Relaxed point defects in HgIn2P4S12 (P2)

Each is one defect in a periodic cell, named by the atoms that it adds and removes. Nearby atoms may have rearranged, and its site needn't be the most stable one. Unless it was free, the lattice is the bulk crystal's, which may come from another functional.

One In vacancy (Hg3In5P12S36, charge -1, atomic moments summing to 1.3 μB), loosely relaxed in r2SCAN+rVV10:
56
Lattice="8.1387 0 -6.5361 0 10.6426 0 10.2749 0 6.6469" pbc="T T T"
P 8.075 0.112 -5.36
S 9.231 5.272 -4.927
S 8.989 1.809 -4.808
S 9.115 9.2 -4.583
S 5.142 9.13 -1.873
S 5.259 1.744 -1.68
S 1.97 0.058 -1.557
S 8.153 0.08 -1.567
S 11.353 1.595 -1.649
S 2.101 3.517 -1.635
S 8.196 3.648 -1.638
S 14.333 3.647 -1.591
S 5.036 5.174 -1.623
S 11.142 5.181 -1.611
S 8.306 7.036 -1.636
S 14.495 7.054 -1.594
S 11.265 8.925 -1.611
S 14.261 10.548 -1.562
P 6.18 0.047 -1.128
P 3.051 5.211 -1.125
P 9.171 5.29 -1.064
P 15.352 5.284 -1.026
P 12.324 10.588 -1.044
Hg 5.62 7.343 -0.113
In 9.147 8.946 0.021
In 12.263 3.344 0.05
In 6.184 3.401 0.092
Hg 12.279 7.021 0.086
Hg 0.789 7.535 0.1
In 15.406 8.938 0.146
P 3.082 5.234 1.125
P 6.037 10.629 1.11
P 9.185 5.259 1.161
P 15.356 5.312 1.199
P 12.223 10.599 1.197
S 3.991 3.522 1.645
S 7.055 8.907 1.631
S 4.141 10.611 1.6
S 16.377 0.106 1.731
S 7.094 1.596 1.733
S 10.205 3.625 1.72
S 7.23 5.231 1.689
S 13.378 5.18 1.734
S 10.036 7.03 1.736
S 10.285 10.554 1.72
S 13.184 1.623 1.77
S 16.324 3.66 1.766
S 3.915 6.937 1.788
S 16.225 7.042 1.792
S 13.285 8.952 1.785
S 12.537 6.919 4.798
S 9.275 1.64 4.971
S 9.161 5.271 4.982
S 9.372 8.939 5.079
P 10.349 0.043 5.583
In 10.208 3.477 6.594

One In vacancy (Hg3In5P12S36, charge -3), loosely relaxed in r2SCAN+rVV10:
56
Lattice="8.1387 0 -6.5361 0 10.6426 0 10.2749 0 6.6469" pbc="T T T"
P 8.003 0.086 -5.354
S 9.222 5.202 -4.934
S 8.963 1.752 -4.79
S 8.895 9.102 -4.481
S 5.39 9.094 -2.011
S 5.305 1.747 -1.718
S 11.369 1.61 -1.644
S 2.113 3.453 -1.611
S 14.326 3.645 -1.571
S 8.225 3.654 -1.642
S 5.047 5.194 -1.584
S 11.163 5.175 -1.602
S 8.309 7.025 -1.648
S 14.495 7.04 -1.579
S 11.263 8.939 -1.617
S 14.258 10.536 -1.568
S 8.251 0.173 -1.54
S 1.971 10.525 -1.512
P 6.273 0.087 -1.147
P 3.081 5.123 -1.116
P 9.182 5.303 -1.072
P 15.366 5.275 -1.014
P 12.33 10.592 -1.049
Hg 4.905 7.849 -0.021
In 9.095 8.943 -0.008
In 12.268 3.345 0.064
In 6.174 3.43 0.069
Hg 12.274 7.029 0.078
Hg 1.245 7.866 0.053
In 15.452 8.942 0.155
P 6.055 0.013 1.111
P 3.05 5.122 1.142
P 9.179 5.271 1.152
P 15.361 5.3 1.21
P 12.217 10.598 1.192
S 4.159 10.513 1.542
S 4 3.439 1.63
S 7.098 8.949 1.618
S 16.302 0.164 1.697
S 7.098 1.643 1.698
S 10.216 3.641 1.713
S 13.379 5.173 1.74
S 7.238 5.264 1.673
S 10.049 7.036 1.719
S 10.291 10.537 1.714
S 13.178 1.619 1.777
S 16.309 3.646 1.782
S 16.237 7.019 1.788
S 13.288 8.948 1.765
S 3.909 6.814 1.908
S 12.517 6.825 4.762
S 9.301 1.641 4.977
S 9.166 5.269 4.995
S 9.314 8.948 5.067
P 10.35 0.017 5.569
In 10.22 3.432 6.605

One In vacancy (Hg3In5P12S36, charge -2, atomic moments summing to 0.7 μB), relaxed in r2SCAN+rVV10:
56
Lattice="8.1387 0 -6.5361 0 10.6426 0 10.2749 0 6.6469" pbc="T T T"
P 8.012 0.044 -5.371
S 9.178 5.272 -4.903
S 9.002 1.713 -4.839
S 8.821 8.988 -4.686
S 5.148 9.016 -1.834
S 5.161 1.663 -1.666
S 8.33 7.037 -1.664
S 8.097 0.076 -1.557
S 11.314 1.591 -1.62
S 2.052 3.571 -1.644
S 8.152 3.636 -1.646
S 14.283 3.618 -1.581
S 4.992 5.161 -1.613
S 11.118 5.161 -1.611
S 14.45 7.018 -1.59
S 11.228 8.929 -1.605
S 14.231 10.517 -1.568
P 2.995 5.257 -1.117
P 9.151 5.265 -1.079
P 6.126 10.624 -1.121
P 15.32 5.248 -1.018
P 12.308 10.585 -1.041
Hg 5.934 7.175 -0.12
In 9.137 9.003 0.026
In 6.109 3.333 0.057
In 12.248 3.328 0.068
In 18.346 3.486 0.124
Hg 12.277 7.027 0.084
Hg 2.633 8.743 0.103
In 15.463 8.884 0.132
P 2.97 5.247 1.116
P 9.162 5.257 1.148
P 5.987 10.602 1.126
P 15.316 5.283 1.209
P 12.221 10.582 1.199
S 16.311 0.122 1.686
S 7.018 1.588 1.738
S 4.027 3.638 1.693
S 10.156 3.616 1.714
S 7.199 5.206 1.666
S 13.325 5.152 1.73
S 3.842 7.007 1.708
S 10.005 7.028 1.718
S 7.066 8.915 1.661
S 4.094 10.553 1.677
S 10.286 10.559 1.738
S 13.174 1.608 1.784
S 16.264 3.619 1.778
S 16.187 6.994 1.803
S 13.281 8.935 1.777
S 9.373 1.685 4.924
S 12.38 6.923 4.883
S 9.116 5.246 5.002
S 9.29 8.942 5.008
S 12.2 10.596 5.084
P 10.243 10.63 5.573

One P vacancy (Hg3In6P11S36, charge +1), loosely relaxed in r2SCAN+rVV10:
56
Lattice="8.1387 0 -6.5361 0 10.6426 0 10.2749 0 6.6469" pbc="T T T"
Hg 8.105 7.079 -6.375
P 8.104 0.031 -5.426
S 6.17 0.002 -4.906
S 9.071 1.707 -4.891
S 6.133 3.706 -4.804
S 9.218 5.217 -4.847
S 9.175 9.038 -4.811
S 8.444 3.634 -1.803
S 5.155 1.597 -1.665
S 8.365 7.045 -1.653
S 8.097 0.005 -1.628
S 14.249 0.019 -1.606
S 11.297 1.63 -1.634
S 14.387 3.618 -1.58
S 11.272 5.288 -1.581
S 2.246 6.935 -1.62
S 14.495 7.033 -1.602
S 5.157 8.897 -1.63
S 11.318 8.941 -1.619
S 2.17 3.526 -1.459
S 5.074 5.172 -1.406
P 9.295 5.326 -1.102
P 6.165 10.593 -1.096
P 12.317 10.642 -1.058
P 3.079 5.216 -0.999
P 15.344 5.278 -1.011
In 6.534 3.204 -0.245
In 12.31 3.337 0.031
In 18.286 3.323 0.042
In 3.053 9.015 -0.004
In 9.255 9.015 -0.003
In 15.346 9.037 0.043
Hg 6.16 7.097 0.241
Hg 12.305 7.078 0.235
P 9.246 5.239 1.131
P 6.087 10.634 1.149
P 12.247 0.009 1.186
P 15.358 5.295 1.227
S 3.07 5.257 1.279
S 7.249 5.074 1.601
S 7.007 1.69 1.73
S 10.242 3.615 1.702
S 7.213 9.012 1.742
S 4.171 10.557 1.721
S 10.317 10.585 1.731
S 13.225 1.656 1.773
S 13.399 5.148 1.783
S 9.985 7.028 1.766
S 3.812 7.089 1.762
S 16.129 7.092 1.816
S 13.33 9.001 1.772
S 9.303 1.583 4.878
S 9.176 5.21 4.984
S 9.312 8.898 4.99
S 12.249 10.594 4.957
P 10.317 10.614 5.514

One P vacancy (Hg3In6P11S36, charge +3), loosely relaxed in r2SCAN+rVV10:
56
Lattice="8.1387 0 -6.5361 0 10.6426 0 10.2749 0 6.6469" pbc="T T T"
P 8.091 10.571 -5.577
S 9.21 8.885 -5.093
S 9.101 1.576 -5.047
S 6.196 10.507 -4.965
S 6.232 3.684 -4.745
S 11.818 6.178 -4.086
S 8.418 3.641 -1.769
S 5.133 8.982 -1.777
S 8.082 0.072 -1.715
S 8.521 7.02 -1.731
S 14.216 0.052 -1.626
S 11.244 1.631 -1.573
S 5.118 1.661 -1.643
S 2.142 6.927 -1.551
S 11.362 8.909 -1.598
S 14.337 3.555 -1.503
S 14.34 6.96 -1.51
S 1.939 3.559 -1.436
S 11.308 5.262 -1.25
P 6.16 0.018 -1.169
S 4.836 5.094 -1.206
P 12.295 10.641 -1.059
P 15.251 5.235 -0.957
P 9.304 5.262 -0.975
P 2.847 5.183 -0.756
In 2.937 9.169 -0.387
Hg 6.385 7.061 -0.326
In 6.504 3.239 -0.171
In 15.269 8.983 -0.052
In 9.312 9.11 -0.106
In 18.05 3.137 -0.034
Hg 18.195 7.062 0.009
In 12.27 3.261 0.173
Hg 12.201 6.972 0.738
P 6.128 10.591 1.091
P 9.147 5.22 1.249
P 12.251 10.625 1.186
S 2.325 5.087 1.311
P 15.396 5.247 1.282
S 7.12 5.161 1.58
S 4.49 7.71 1.59
S 7.28 9.01 1.62
S 4.165 10.3 1.681
S 10.313 10.557 1.721
S 13.246 1.6 1.824
S 6.773 1.696 1.824
S 10.122 3.592 1.835
S 16.199 7.054 1.799
S 13.367 8.99 1.789
S 9.839 7.039 1.863
S 13.481 5.032 1.963
S 12.086 0.086 4.719
S 9.08 1.526 4.791
S 9.177 8.891 4.777
S 9.092 5.152 4.99
P 10.169 10.578 5.353

One P vacancy (Hg3In6P11S36, charge -1), relaxed in r2SCAN+rVV10:
56
Lattice="8.1387 0 -6.5361 0 10.6426 0 10.2749 0 6.6469" pbc="T T T"
In 8.007 3.455 -6.326
P 8.19 10.629 -5.251
S 8.683 5.358 -4.966
S 6.228 10.588 -4.773
S 9.077 1.694 -4.709
S 9.217 8.984 -4.643
S 8.321 3.66 -1.827
S 5.103 5.024 -1.796
S 5.222 1.694 -1.652
S 14.179 3.685 -1.687
S 11.204 5.195 -1.727
S 8.475 7.116 -1.725
S 5.062 9.108 -1.681
S 11.328 1.595 -1.605
S 2.487 6.955 -1.559
S 14.544 7.089 -1.636
S 8.131 10.64 -1.557
S 11.253 8.962 -1.536
S 2.02 10.505 -1.533
S 14.271 10.579 -1.477
S 2.204 3.542 -1.342
P 9.269 5.296 -1.175
P 6.186 0.045 -1.054
P 15.273 5.255 -1.078
P 12.331 10.622 -0.971
P 3.24 5.17 -0.919
Hg 6.215 7.054 -0.529
In 6.407 3.387 -0.164
Hg 12.331 7.069 -0.026
In 12.265 3.332 0.06
In 3.096 8.917 0.218
In 9.179 9.045 0.172
In 15.361 8.95 0.238
P 9.218 5.251 1.066
P 6.11 0.072 1.187
S 3.7 5.17 1.176
P 15.2 5.244 1.173
P 12.231 0.007 1.269
S 7.253 5.209 1.544
S 4.484 7.02 1.468
S 10.158 3.583 1.628
S 13.199 5.217 1.648
S 4.178 0.067 1.724
S 7.01 1.793 1.739
S 15.966 3.482 1.686
S 10.039 7.006 1.709
S 10.296 0.015 1.811
S 13.237 1.653 1.794
S 13.247 8.98 1.849
S 7.145 9.075 1.791
S 15.94 6.99 1.888
S 9.037 5.028 4.854
S 9.402 1.597 5.091
S 9.332 8.888 5.146
P 10.388 10.608 5.699
Hg 10.324 7.004 6.556

One P vacancy (Hg3In6P11S36, charge -3), loosely relaxed in r2SCAN+rVV10:
56
Lattice="8.1387 0 -6.5361 0 10.6426 0 10.2749 0 6.6469" pbc="T T T"
In 8.176 3.469 -6.509
P 8.175 10.631 -5.27
S 8.93 5.198 -4.96
S 9.075 1.699 -4.774
S 6.203 10.592 -4.835
S 9.21 9.023 -4.616
S 5.049 5.085 -1.914
S 5.297 1.694 -1.814
S 14.139 3.709 -1.702
S 11.064 5.241 -1.691
S 8.169 0.012 -1.616
S 11.303 1.602 -1.611
S 8.196 3.653 -1.627
S 14.481 7.092 -1.64
S 11.247 8.958 -1.577
S 5.139 9.075 -1.629
S 8.186 7.066 -1.534
S 2.061 10.436 -1.504
S 14.252 10.585 -1.537
S 2.549 6.885 -1.347
P 6.215 0.063 -1.114
P 9.131 5.303 -1.066
P 15.261 5.273 -1.106
P 12.315 10.615 -1.01
P 3.235 4.947 -0.936
In 6.026 3.444 -0.059
In 12.216 3.378 0.037
Hg 5.852 6.922 0.021
Hg 12.276 7.046 0.008
Hg 0.295 6.995 0.051
In 9.118 9.027 0.1
In 15.393 8.931 0.157
In 3.253 9.055 0.382
S 3.784 4.165 0.906
P 6.194 0.216 1.129
P 15.257 5.233 1.129
P 9.197 5.296 1.164
P 12.257 10.641 1.227
S 4.263 0.46 1.625
S 7.214 1.879 1.59
S 16.089 3.498 1.594
S 13.243 1.663 1.734
S 10.22 3.655 1.7
S 13.269 5.209 1.655
S 10.062 7.073 1.724
S 7.285 5.237 1.75
S 16.056 6.973 1.791
S 4.266 7.439 1.824
S 13.304 8.985 1.804
S 7.198 9.224 1.806
S 10.337 10.601 1.786
S 12.219 3.669 4.816
S 9.032 5.091 4.851
S 9.408 1.522 5.038
S 9.399 8.814 5.17
P 10.415 10.559 5.684

One P vacancy (Hg3In6P11S36, charge -5), loosely relaxed in r2SCAN+rVV10:
56
Lattice="8.1387 0 -6.5361 0 10.6426 0 10.2749 0 6.6469" pbc="T T T"
P 8.044 0.025 -5.292
S 6.065 10.641 -4.858
S 8.75 5.129 -4.804
S 9.057 9.038 -4.768
S 8.933 1.698 -4.647
S 5.33 1.65 -1.823
S 14.21 3.715 -1.7
S 11.152 5.217 -1.676
S 14.497 7.102 -1.684
S 5.21 8.988 -1.713
S 11.308 1.645 -1.631
S 8.328 3.595 -1.612
S 8.285 7.019 -1.612
S 11.224 8.991 -1.629
S 8.196 10.614 -1.642
S 14.221 10.577 -1.611
S 2.192 3.563 -1.514
S 5.06 5.161 -1.497
S 1.917 0.332 -1.436
P 6.232 10.623 -1.179
P 9.203 5.303 -1.084
P 15.308 5.302 -1.092
P 12.305 10.639 -1.063
P 3.324 4.806 -0.262
Hg 1.041 6.588 -0.073
Hg 12.324 7.1 -0.062
In 6.214 3.32 -0.042
In 0.171 3.424 0.045
In 12.282 3.405 0.029
In 9.115 8.949 0.05
In 3.027 9.028 -0.041
In 15.484 8.938 0.094
Hg 5.615 6.865 0.365
P 6.147 0.071 1.056
P 9.253 5.3 1.149
P 15.252 5.28 1.146
P 12.244 10.635 1.172
S 4.169 3.705 1.326
S 4.238 0.298 1.513
S 7.313 1.622 1.586
S 13.246 5.287 1.64
S 13.225 1.658 1.715
S 15.989 3.546 1.678
S 10.262 3.658 1.712
S 7.333 5.163 1.722
S 16.115 7.004 1.746
S 10.09 7.071 1.724
S 7.122 9.003 1.677
S 13.306 8.995 1.728
S 10.319 10.597 1.719
S 3.791 7.53 1.789
S 12.417 7.592 4.743
S 9.069 5.207 4.89
S 9.314 9.073 5.018
S 9.212 1.76 5.143
P 10.262 0.116 5.661

One P vacancy (Hg3In6P11S36, charge +2, atomic moments summing to 0.7 μB), loosely relaxed in r2SCAN+rVV10:
56
Lattice="8.1387 0 -6.5361 0 10.6426 0 10.2749 0 6.6469" pbc="T T T"
P 8.064 10.602 -5.553
S 9.066 1.637 -5.085
S 9.139 8.963 -4.932
S 6.24 3.691 -4.843
S 8.421 3.716 -1.814
S 8.045 0.041 -1.733
S 5.116 1.65 -1.708
S 5.083 8.947 -1.661
S 14.189 0.075 -1.645
S 11.207 1.657 -1.577
S 14.288 3.568 -1.557
S 8.356 7.087 -1.642
S 11.318 8.94 -1.584
S 14.342 6.981 -1.549
S 11.259 5.408 -1.337
S 2.152 6.905 -1.303
P 6.129 0.007 -1.151
S 4.852 5.128 -1.219
P 12.27 0.025 -1.069
P 15.238 5.243 -1.027
P 9.256 5.362 -1.011
P 2.867 5.048 -0.749
In 6.484 3.255 -0.251
In 15.274 9.022 -0.065
In 9.243 9.133 -0.068
In 2.996 9.176 -0.05
Hg 6.25 7.174 0.047
In 12.264 3.329 0.102
Hg 12.19 7.042 0.654
P 6.088 0.048 1.104
P 12.251 0.017 1.176
P 9.189 5.254 1.213
P 15.411 5.26 1.208
S 2.47 4.677 1.303
S 7.187 5.12 1.605
S 6.999 1.745 1.693
S 16.274 7.052 1.711
S 7.234 9.092 1.687
S 4.162 10.638 1.688
S 10.326 10.569 1.736
S 16.422 10.589 1.654
S 13.229 1.651 1.793
S 10.196 3.628 1.77
S 13.374 9.017 1.77
S 13.503 5.099 1.906
S 9.859 7.069 1.862
S 4.208 7.446 1.949
S 4.074 5.513 2.281
S 9.153 1.465 4.713
S 9.176 8.857 4.822
S 12.143 10.544 4.801
S 9.051 5.118 4.89
S 12.163 3.569 5.009
P 10.217 10.529 5.378
In 9.927 3.129 6.387
Hg 10.121 7.014 6.538

One P vacancy (Hg3In6P11S36, charge -2, atomic moments summing to 0.6 μB), loosely relaxed in r2SCAN+rVV10:
56
Lattice="8.1387 0 -6.5361 0 10.6426 0 10.2749 0 6.6469" pbc="T T T"
In 8.156 3.478 -6.437
P 8.204 10.629 -5.269
S 8.926 5.301 -4.995
S 6.24 10.59 -4.799
S 9.097 1.697 -4.749
S 9.227 8.991 -4.637
S 5.054 5.064 -1.958
S 5.234 1.72 -1.704
S 14.163 3.696 -1.694
S 11.1 5.202 -1.698
S 5.094 9.108 -1.666
S 8.131 0.016 -1.574
S 11.305 1.604 -1.598
S 8.185 3.648 -1.634
S 8.317 7.084 -1.612
S 14.492 7.09 -1.628
S 11.25 8.958 -1.558
S 2.485 6.906 -1.463
S 2.042 10.45 -1.532
S 14.254 10.591 -1.512
P 6.179 0.079 -1.068
P 9.172 5.275 -1.084
P 15.266 5.268 -1.092
P 3.24 5.039 -0.998
P 12.315 10.621 -0.99
Hg 6.075 6.994 -0.28
In 6.063 3.5 -0.014
Hg 0.121 7.006 -0.015
Hg 12.295 7.044 0.017
In 12.24 3.363 0.054
In 9.151 9.055 0.137
In 15.372 8.96 0.195
In 3.177 8.907 0.273
S 3.806 4.518 0.972
P 15.258 5.241 1.147
P 12.252 0.009 1.249
P 6.129 0.151 1.175
P 9.21 5.285 1.153
S 16.103 3.514 1.634
S 4.398 7.143 1.599
S 4.188 0.2 1.684
S 7.055 1.855 1.705
S 10.215 3.643 1.702
S 13.268 5.203 1.668
S 7.285 5.264 1.714
S 10.075 7.061 1.716
S 13.25 1.664 1.763
S 16.031 6.992 1.823
S 13.287 8.99 1.827
S 7.17 9.163 1.806
S 10.324 10.639 1.805
S 12.317 3.59 4.946
S 9.035 5.078 4.85
S 9.413 1.569 5.064
S 9.352 8.864 5.155
P 10.409 10.589 5.681

One P vacancy (Hg3In6P11S36, charge -4, atomic moments summing to 0.6 μB), loosely relaxed in r2SCAN+rVV10:
56
Lattice="8.1387 0 -6.5361 0 10.6426 0 10.2749 0 6.6469" pbc="T T T"
In 8.189 3.45 -6.306
P 8.107 0.032 -5.291
S 8.852 5.28 -4.837
S 9.143 9.033 -4.827
S 6.136 10.635 -4.821
S 8.988 1.694 -4.601
S 5.219 8.992 -1.769
S 11.318 1.646 -1.66
S 5.285 1.65 -1.74
S 14.187 3.739 -1.698
S 11.12 5.228 -1.686
S 14.513 7.127 -1.674
S 11.255 8.981 -1.655
S 8.253 3.626 -1.622
S 8.275 7.045 -1.596
S 8.186 10.639 -1.606
S 14.241 10.594 -1.624
S 1.937 0.383 -1.474
S 4.973 5.112 -1.404
S 2.124 3.701 -1.302
P 6.221 10.623 -1.155
P 12.321 0.005 -1.084
P 9.18 5.301 -1.078
P 15.296 5.315 -1.09
Hg 0.862 6.615 -0.279
In 2.983 8.966 -0.211
Hg 12.344 7.097 -0.056
In 6.192 3.326 0.032
In 12.264 3.408 0.023
P 3.358 4.821 -0.042
In 9.181 8.966 0.046
In 15.501 8.988 0.098
Hg 5.913 7.025 0.192
P 6.119 0 1.085
P 15.256 5.306 1.15
P 12.264 0.009 1.154
P 9.24 5.287 1.155
S 3.733 7.121 1.381
S 4.135 3.661 1.478
S 4.198 0.026 1.565
S 13.255 5.281 1.65
S 7.206 1.591 1.667
S 13.243 1.673 1.698
S 10.243 3.636 1.7
S 16.022 3.577 1.718
S 7.317 5.162 1.741
S 16.125 7.021 1.745
S 10.09 7.051 1.727
S 7.169 8.972 1.696
S 13.332 9.016 1.71
S 10.337 10.612 1.708
S 12.371 7.562 4.586
S 9.052 5.163 4.883
S 9.323 9.129 5.006
S 9.226 1.811 5.187
P 10.283 0.167 5.661

One S vacancy (Hg3In6P12S35, charge +2), loosely relaxed in r2SCAN+rVV10:
56
Lattice="8.1387 0 -6.5361 0 10.6426 0 10.2749 0 6.6469" pbc="T T T"
P 8.097 10.641 -5.56
S 9.193 8.927 -5.109
S 9.122 1.604 -4.941
S 6.202 10.579 -4.935
S 6.133 3.684 -4.79
S 9.233 5.144 -4.601
S 8.466 3.64 -1.753
S 5.164 8.976 -1.784
S 14.201 0.056 -1.655
S 8.103 0.066 -1.636
S 5.159 1.672 -1.635
S 11.275 1.685 -1.645
S 14.433 3.651 -1.582
S 2.243 7.006 -1.635
S 8.388 7.051 -1.639
S 14.476 7.054 -1.572
S 11.29 8.97 -1.623
S 11.297 5.335 -1.488
S 2.16 3.606 -1.376
S 5.068 5.205 -1.332
P 12.275 0.035 -1.089
P 6.165 10.641 -1.147
P 9.308 5.336 -1.04
P 15.336 5.317 -0.969
P 3.076 5.294 -0.9
In 3.014 9.242 -0.373
In 6.594 3.186 -0.156
In 12.327 3.348 0.036
In 9.255 9.04 -0.018
In 15.285 9.081 -0.018
In 18.284 3.318 0.092
Hg 6.184 7.092 0.109
Hg 18.167 7.21 0.057
Hg 12.248 7.068 0.377
P 6.031 10.564 1.1
P 12.225 0.037 1.152
P 9.248 5.232 1.191
P 15.371 5.302 1.27
P 2.828 5.702 1.283
S 7.252 5.045 1.64
S 4.101 10.331 1.645
S 13.252 1.653 1.735
S 10.275 3.625 1.749
S 7.168 8.939 1.661
S 13.314 9.022 1.745
S 10.291 10.633 1.696
S 6.863 1.613 1.811
S 13.42 5.121 1.829
S 9.938 7.045 1.822
S 16.135 7.103 1.844
S 3.981 7.036 2.055
S 12.131 0.185 4.755
S 9.193 9.056 4.779
S 9.164 1.717 4.9
S 9.213 5.28 5.061
P 10.21 0.078 5.378

One S vacancy (Hg3In6P12S35, charge -2), loosely relaxed in r2SCAN+rVV10:
56
Lattice="8.1387 0 -6.5361 0 10.6426 0 10.2749 0 6.6469" pbc="T T T"
P 8.136 0.088 -5.408
Hg 8.425 6.114 -5.355
S 6.187 0.011 -4.899
S 9.053 1.793 -4.847
S 9.168 9.068 -4.808
S 11.296 1.632 -1.663
S 5.199 1.674 -1.746
S 8.163 3.697 -1.711
S 4.944 5.18 -1.665
S 11.12 5.228 -1.696
S 8.333 7.086 -1.684
S 5.076 9.02 -1.735
S 8.09 10.623 -1.722
S 14.242 3.697 -1.648
S 14.399 7.107 -1.604
S 11.271 8.98 -1.638
S 14.249 10.639 -1.635
S 2.058 3.667 -1.458
S 2.13 7.031 -1.505
P 6.152 0.012 -1.169
P 12.326 0.009 -1.081
P 9.182 5.308 -1.121
P 15.267 5.323 -1.072
P 3.041 5.326 -0.881
Hg 6.095 7.034 -0.106
In 6.123 3.386 -0.028
In 12.245 3.378 -0.006
In 2.997 8.975 0.016
In 15.476 9.007 0.026
In 9.205 9.094 -0.004
In 18.287 3.541 0.098
Hg 12.309 7.097 0.119
P 6.147 0.033 1.07
P 9.236 5.308 1.114
P 12.275 0.026 1.159
P 15.233 5.308 1.172
P 3.168 5.319 1.355
S 4.222 0.046 1.614
S 7.209 1.648 1.59
S 7.195 9.009 1.644
S 13.239 1.694 1.702
S 16.164 3.628 1.72
S 4.313 3.676 1.714
S 10.226 3.661 1.666
S 7.31 5.233 1.68
S 13.269 5.179 1.723
S 10.085 7.09 1.666
S 4.159 7.152 1.651
S 13.358 9.038 1.737
S 10.345 10.632 1.716
S 15.997 7.07 1.825
S 9.031 5.298 4.88
S 12.247 0.069 5.018
S 9.303 1.707 4.969
S 9.375 8.97 5.017
P 10.306 0.054 5.543

One S vacancy (Hg3In6P12S35, charge +1, atomic moments summing to 0.7 μB), loosely relaxed in r2SCAN+rVV10:
56
Lattice="8.1387 0 -6.5361 0 10.6426 0 10.2749 0 6.6469" pbc="T T T"
P 8.085 0.024 -5.432
S 6.155 0.002 -4.899
S 6.062 3.658 -4.856
S 9.138 5.319 -4.875
S 9.16 9.007 -4.857
S 9.075 1.667 -4.84
S 8.449 3.664 -1.814
S 8.092 0.058 -1.652
S 5.149 1.646 -1.703
S 2.269 6.971 -1.656
S 8.335 7.065 -1.65
S 5.157 8.944 -1.691
S 14.235 0.045 -1.596
S 11.292 1.668 -1.638
S 14.386 3.666 -1.618
S 11.267 5.34 -1.571
S 14.484 7.073 -1.603
S 11.301 8.974 -1.624
S 2.122 3.579 -1.511
S 5.065 5.201 -1.435
P 12.299 0.027 -1.063
P 9.284 5.357 -1.1
P 6.152 10.635 -1.139
P 15.334 5.322 -1.018
P 3.067 5.235 -0.923
In 6.509 3.255 -0.268
In 3.055 9.001 -0.075
In 12.322 3.362 0.022
In 9.21 9.038 -0.037
In 18.362 3.369 0.108
Hg 18.369 7.143 0.129
In 15.315 9.045 0.054
Hg 6.081 7.078 0.246
Hg 12.251 7.095 0.282
P 6.056 0.013 1.104
P 9.234 5.261 1.134
P 12.213 0.031 1.18
P 15.348 5.296 1.22
P 3.021 5.331 1.313
S 7.246 5.072 1.612
S 6.961 1.71 1.71
S 10.252 3.651 1.704
S 7.165 9.026 1.703
S 4.13 10.599 1.654
S 10.279 10.601 1.713
S 13.198 1.668 1.776
S 13.383 5.155 1.77
S 9.939 7.064 1.772
S 16.126 7.084 1.811
S 3.832 7.161 1.785
S 13.295 9.017 1.773
S 9.285 1.645 4.929
S 12.226 0.002 4.952
S 9.182 5.246 4.995
S 9.27 8.962 4.956
P 10.299 0.022 5.514

One S vacancy (Hg3In6P12S35, charge -1, atomic moments summing to 0.7 μB), loosely relaxed in r2SCAN+rVV10:
56
Lattice="8.1387 0 -6.5361 0 10.6426 0 10.2749 0 6.6469" pbc="T T T"
P 8.12 0.085 -5.436
Hg 8.519 6.204 -5.395
S 6.182 0.02 -4.903
S 9.062 1.792 -4.915
S 9.185 9.094 -4.814
S 11.304 1.634 -1.657
S 5.164 1.686 -1.714
S 8.129 3.696 -1.683
S 11.114 5.21 -1.677
S 8.336 7.083 -1.673
S 5.075 9.018 -1.708
S 8.073 10.641 -1.708
S 14.293 3.665 -1.616
S 4.932 5.222 -1.638
S 14.436 7.072 -1.586
S 11.269 8.975 -1.636
S 14.251 10.622 -1.649
S 2.056 3.67 -1.511
S 2.066 7.052 -1.537
P 6.14 0.031 -1.145
P 12.33 0.004 -1.086
P 9.167 5.297 -1.103
P 15.311 5.296 -1.051
P 2.999 5.355 -0.956
Hg 6.115 7.079 -0.051
In 6.067 3.402 0.02
In 12.256 3.37 0.013
In 2.994 9.03 -0.01
In 15.472 9.018 0.023
In 9.208 9.099 -0.001
Hg 12.297 7.074 0.104
P 6.117 0.048 1.095
P 9.227 5.306 1.128
P 12.297 0.013 1.155
P 15.325 5.29 1.187
P 3.09 5.384 1.267
S 4.195 0.051 1.637
S 7.149 1.682 1.635
S 13.259 1.682 1.71
S 10.237 3.674 1.694
S 7.285 5.24 1.697
S 10.076 7.089 1.676
S 4.053 7.167 1.678
S 7.179 9.026 1.664
S 13.373 9.01 1.728
S 10.367 10.621 1.717
S 16.32 3.647 1.752
S 4.146 3.731 1.755
S 13.369 5.194 1.756
S 16.184 7.04 1.791
S 9.244 1.617 4.893
S 9.102 5.29 4.932
S 12.226 0.074 4.98
S 9.378 8.907 5.012
P 10.288 0.001 5.51
In 10.111 3.398 6.501

One interstitial Hg atom (Hg4In6P12S36, charge +2), loosely relaxed in r2SCAN+rVV10:
58
Lattice="8.1387 0 -6.5361 0 10.6426 0 10.2749 0 6.6469" pbc="T T T"
Hg 8.06 7.22 -6.419
P 8.174 0.124 -5.418
S 9.165 1.851 -4.903
S 9.242 5.339 -4.89
S 6.268 0.189 -4.837
S 9.23 9.128 -4.822
S 8.345 3.99 -1.919
S 4.935 5.179 -1.81
S 2.062 0.096 -1.597
S 8.075 0.144 -1.565
S 14.233 0.191 -1.582
S 5.213 1.763 -1.609
S 11.322 1.875 -1.613
S 14.372 3.858 -1.626
S 11.305 5.471 -1.629
S 8.44 7.304 -1.649
S 14.56 7.292 -1.621
S 5.183 8.993 -1.612
S 11.23 9.212 -1.594
P 3.071 5.386 -1.137
P 9.353 5.562 -1.111
P 6.138 0.057 -1.032
P 12.295 0.221 -1.025
P 15.338 5.5 -1.036
Hg 6.243 6.655 -0.2
In 3.24 1.985 0.031
Hg 12.345 7.337 0.024
In 3.131 8.852 -0.017
Hg 7.701 2.828 0.076
In 12.362 3.556 0.058
In 18.199 3.586 0.108
In 15.351 9.259 0.094
In 9.206 9.181 0.17
P 3.068 5.366 1.103
P 6.134 0.025 1.22
P 12.264 0.224 1.214
P 9.309 5.512 1.16
P 15.342 5.491 1.203
S 4.12 0.017 1.663
S 4.119 3.754 1.681
S 10.286 3.841 1.695
S 7.377 5.389 1.721
S 13.387 5.425 1.727
S 4.021 7.065 1.676
S 7.077 8.979 1.749
S 10.332 0.199 1.791
S 13.277 1.857 1.784
S 16.291 3.817 1.793
S 10.181 7.254 1.751
S 16.186 7.259 1.812
S 13.331 9.198 1.78
S 6.944 1.686 2.041
S 9.359 1.794 4.932
S 12.387 7.095 4.945
S 12.273 3.699 5.024
S 9.173 5.412 4.968
S 9.337 9.135 4.958
P 10.335 0.16 5.536
